Relaxed structures from a DFT study of an adlayer of N(CH3)2 on Mo/N-terminated β-Mo2N(001)

They can include metastable forms and reference structures, such as a clean host or a free molecule. Learned potentials proposed many of the starting structures, and made any amorphous part.

A slab (C16H48Mo72N44), relaxed in rev-vdW-DF2 with the first 72 atoms held:
180
Lattice="12.0037 0 0 -3.0009 9.0027 0 0 0 27.5" pbc="T T F"
Mo 1.511 1.5 6
Mo 7.512 1.5 6
Mo -1.49 4.501 6
Mo 4.511 4.501 6
Mo 1.51 7.502 6
Mo 7.512 7.502 6
N 0.01 0 6.094
N 6.012 0 6.094
N 3.011 3.001 6.094
N 9.013 3.001 6.094
N 0.01 6.002 6.094
N 6.012 6.002 6.094
Mo 4.511 1.5 6.189
Mo 10.513 1.5 6.189
Mo 1.511 4.501 6.189
Mo 7.512 4.501 6.189
Mo -1.49 7.502 6.189
Mo 4.511 7.502 6.189
Mo 3.011 0 7.997
Mo 9.013 0 7.997
Mo 0.01 3.001 7.997
Mo 6.012 3.001 7.997
Mo 3.011 6.002 7.997
Mo 9.013 6.002 7.997
N 1.511 1.5 8.091
N 7.512 1.5 8.091
N -1.49 4.501 8.091
N 4.511 4.501 8.091
N 1.51 7.502 8.091
N 7.512 7.502 8.091
Mo 0.01 0 8.185
Mo 6.012 0 8.185
Mo 3.011 3.001 8.185
Mo 9.013 3.001 8.185
Mo 0.01 6.002 8.185
Mo 6.012 6.002 8.185
Mo 4.511 1.5 9.993
Mo 10.513 1.5 9.993
Mo 1.511 4.501 9.993
Mo 7.512 4.501 9.993
Mo -1.49 7.502 9.993
Mo 4.511 7.502 9.993
N 3.011 0 10.088
N 9.013 0 10.088
N 0.01 3.001 10.088
N 6.012 3.001 10.088
N 3.011 6.002 10.088
N 9.013 6.002 10.088
Mo 1.511 1.5 10.182
Mo 7.512 1.5 10.182
Mo -1.49 4.501 10.182
Mo 4.511 4.501 10.182
Mo 1.51 7.502 10.182
Mo 7.512 7.502 10.182
Mo 0.01 0 11.99
Mo 6.012 0 11.99
Mo 3.011 3.001 11.99
Mo 9.013 3.001 11.99
Mo 0.01 6.002 11.99
Mo 6.012 6.002 11.99
N 4.511 1.5 12.084
N 10.513 1.5 12.084
N 1.511 4.501 12.084
N 7.512 4.501 12.084
N -1.49 7.502 12.084
N 4.511 7.502 12.084
Mo 3.011 0 12.178
Mo 9.013 0 12.178
Mo 0.01 3.001 12.178
Mo 6.012 3.001 12.178
Mo 3.011 6.002 12.178
Mo 9.013 6.002 12.178
N 6.027 0.011 13.993
N 3.02 3.004 14.027
N 9.012 3.007 14.03
Mo -1.493 4.504 14.022
N 0.036 6.01 13.997
N 6.011 6.019 14.005
Mo 1.499 7.502 14.037
N 0.024 0.004 14.099
Mo 1.528 1.518 14.075
Mo 7.526 1.5 14.148
Mo 4.513 4.452 14.103
Mo 7.496 7.525 14.158
Mo 4.506 1.496 14.268
Mo 10.574 1.506 14.251
Mo 1.505 4.511 14.284
Mo 7.493 4.499 14.257
Mo -1.497 7.509 14.26
Mo 4.492 7.491 14.28
Mo 0.044 3.019 15.921
Mo 5.944 0.047 16.014
Mo 5.993 5.943 16.033
Mo -0.104 6.05 16.022
Mo 3.067 0.047 16.063
Mo 9.007 2.97 16.062
Mo 6.093 3.09 16.105
N 10.515 4.454 16.07
Mo 3.007 6.035 16.102
Mo 9.044 6.037 16.051
N 1.491 7.472 16.109
Mo 5.948 8.968 16.09
N 1.492 1.479 16.167
N 7.476 1.486 16.244
Mo 2.976 3.019 16.173
N 4.486 4.462 16.189
N 7.445 7.438 16.256
Mo 8.954 8.919 16.255
H 10.7 1.088 17.126
H 5.296 1.415 17.606
H 9.593 2.299 17.748
H 7.253 5.524 17.74
H -0.846 7.287 17.676
H 8.943 4.014 17.816
H -0.626 5.399 17.874
H 5.397 5.536 17.906
H 2.751 8.593 17.892
N 3.682 0.175 18.122
C 11.273 1.104 18.148
N 2.825 6.006 18.128
N 9.428 6.146 18.142
N 5.694 8.776 18.126
C 5.042 0.476 18.179
H -0.296 2.125 18.208
N 2.841 3.013 18.159
N 6.431 3.635 18.206
H 1.092 4.816 18.184
C -1.181 6.341 18.206
N 0.119 0.008 18.328
C 6.382 5.054 18.261
H 1.505 1.445 18.419
H 7.404 1.388 18.421
C 9.525 3.243 18.449
H 7.307 7.488 18.474
H 4.33 7.333 18.572
H 4.458 4.199 18.709
H 10.415 1.095 18.832
C 1.613 5.58 18.767
C 1.789 2.376 18.905
N 10.727 3.695 18.913
H 0.968 6.45 18.916
C 7.934 0.632 18.992
H 0.935 3.058 19.01
C 6.467 7.935 18.999
C 3.741 3.529 19.147
C 3.593 6.728 19.097
H 5.4 0.637 19.206
H 8.834 2.883 19.21
H -0.803 6.419 19.236
H 6.412 5.445 19.283
H 8.429 4.849 19.53
C 8.887 5.837 19.467
H 5.856 7.168 19.497
H -0.707 8.422 19.49
C 0.298 8.79 19.461
H 7.23 0.061 19.624
H 4.239 2.671 19.625
C 6.482 3.165 19.596
H 8.602 1.131 19.724
H 6.155 2.135 19.728
H 2.952 7.391 19.712
H 1.797 5.173 19.782
H 4.09 6.053 19.828
H 8.133 6.553 19.811
H 6.841 8.537 19.843
C -2.688 8.795 19.753
H 2.125 2.149 19.93
H 0.958 8.004 19.876
H 7.487 3.237 20.048
H 3.2 4.039 19.962
H -2.223 7.842 19.987
H 0.911 0.596 20.209
H 3.379 0.642 20.163
H 5.843 3.785 20.249
H 9.694 5.84 20.215
C -1.081 3.492 20.326
H 8.357 8.822 20.295
H -0.623 2.503 20.563
H -0.39 4.251 20.737
H 9.981 3.54 20.914
